Relaxed surfaces of CuPt3O4 (Cmmm)

Miller indices refer to the conventional cell with roughly a = 6.1 Å, b = 6.2 Å, c = 5.3 Å. A slab's termination, or an adsorbate's site, needn't be the most stable one. Unless it was free, the lattice is the bulk crystal's, which may come from another functional.

A (201) slab (4 Cu, 16 O and 12 Pt atoms), relaxed in r2SCAN:
32
Lattice="6.1806 0 0 3.0903 6.1073 0 0 0 23.4236" pbc="T T F"
O 3.09 4.792 7.207
O 6.181 4.733 7.29
Pt 3.09 2.9 7.747
Cu 6.181 2.938 7.768
Pt 4.637 5.867 7.906
Pt 7.724 5.867 7.906
O 6.181 1.053 8.39
O 3.09 0.973 8.485
O 6.181 3.365 9.817
O 3.09 3.324 9.865
Cu 3.09 1.435 10.384
Pt 6.181 1.458 10.388
Pt 4.631 4.495 10.47
Pt 7.73 4.495 10.47
O 3.09 5.669 11.102
O 6.181 5.694 11.063
O 3.09 1.922 12.321
O 6.181 1.897 12.361
Pt 3.09 0.025 13.035
Cu 6.181 0.049 13.04
Pt 4.631 3.096 12.954
Pt 7.73 3.096 12.954
O 6.181 4.226 13.606
O 3.09 4.267 13.559
O 6.181 0.511 14.939
O 3.09 0.43 15.033
Pt 1.544 1.724 15.518
Pt 4.637 1.724 15.518
Pt 3.09 4.691 15.677
Cu 6.181 4.653 15.656
O 6.181 2.858 16.134
O 3.09 2.799 16.217

A (201) slab with H2O added as an adsorbate (4 Cu, 2 H, 17 O and 12 Pt atoms), relaxed in r2SCAN with the first 16 atoms held:
35
Lattice="6.1806 0 0 3.0903 6.1073 0 0 0 23.4236" pbc="T T F"
O 6.181 4.733 6.04
O 3.09 4.792 5.957
Pt 3.09 2.9 6.497
Cu 6.181 2.938 6.518
Pt 4.637 5.867 6.656
Pt 7.724 5.867 6.656
O 6.181 1.053 7.14
O 3.09 0.973 7.235
O 3.09 3.324 8.615
O 6.181 3.365 8.567
Cu 3.09 1.435 9.134
Pt 6.181 1.458 9.138
Pt 4.631 4.495 9.22
Pt 7.73 4.495 9.22
O 6.181 5.694 9.813
O 3.09 5.669 9.852
O 3.095 1.907 11.083
O 6.184 1.9 11.107
Pt 4.639 3.081 11.717
Pt 7.729 3.08 11.713
Pt 3.099 0.007 11.792
Cu 6.196 0.038 11.776
O 3.088 4.247 12.382
O 6.186 4.206 12.366
O 6.219 0.482 13.684
O 3.125 0.388 13.799
Pt 1.58 1.665 14.327
Pt 4.673 1.672 14.299
Pt 3.126 4.648 14.346
Cu 6.239 4.621 14.431
O 6.214 2.816 14.943
O 3.133 2.762 14.994
O 3.271 5.187 16.374
H 3.838 5.98 16.367
H 3.791 4.467 16.762

A (201) slab with NH3 added as an adsorbate (4 Cu, 3 H, 1 N, 16 O and 12 Pt atoms), relaxed in r2SCAN with the first 16 atoms held:
36
Lattice="6.1806 0 0 3.0903 6.1073 0 0 0 23.4236" pbc="T T F"
O 6.181 4.733 6.04
O 3.09 4.792 5.957
Pt 3.09 2.9 6.497
Cu 6.181 2.938 6.518
Pt 4.637 5.867 6.656
Pt 7.724 5.867 6.656
O 6.181 1.053 7.14
O 3.09 0.973 7.235
O 3.09 3.324 8.615
O 6.181 3.365 8.567
Cu 3.09 1.435 9.134
Pt 6.181 1.458 9.138
Pt 4.631 4.495 9.22
Pt 7.73 4.495 9.22
O 6.181 5.694 9.813
O 3.09 5.669 9.852
O 3.091 1.91 11.08
O 6.181 1.897 11.108
Pt 4.636 3.085 11.709
Pt 7.726 3.085 11.708
Pt 3.091 0.01 11.791
Cu 6.183 0.035 11.779
O 3.09 4.25 12.373
O 6.181 4.208 12.36
O 6.186 0.491 13.686
O 3.095 0.398 13.797
Pt 1.549 1.681 14.314
Pt 4.642 1.682 14.309
Cu 6.187 4.636 14.434
Pt 3.094 4.664 14.368
O 6.185 2.829 14.949
O 3.097 2.768 15.003
N 3.115 5.195 16.336
H 3.832 5.902 16.49
H 8.397 5.588 16.603
H 3.307 4.364 16.89
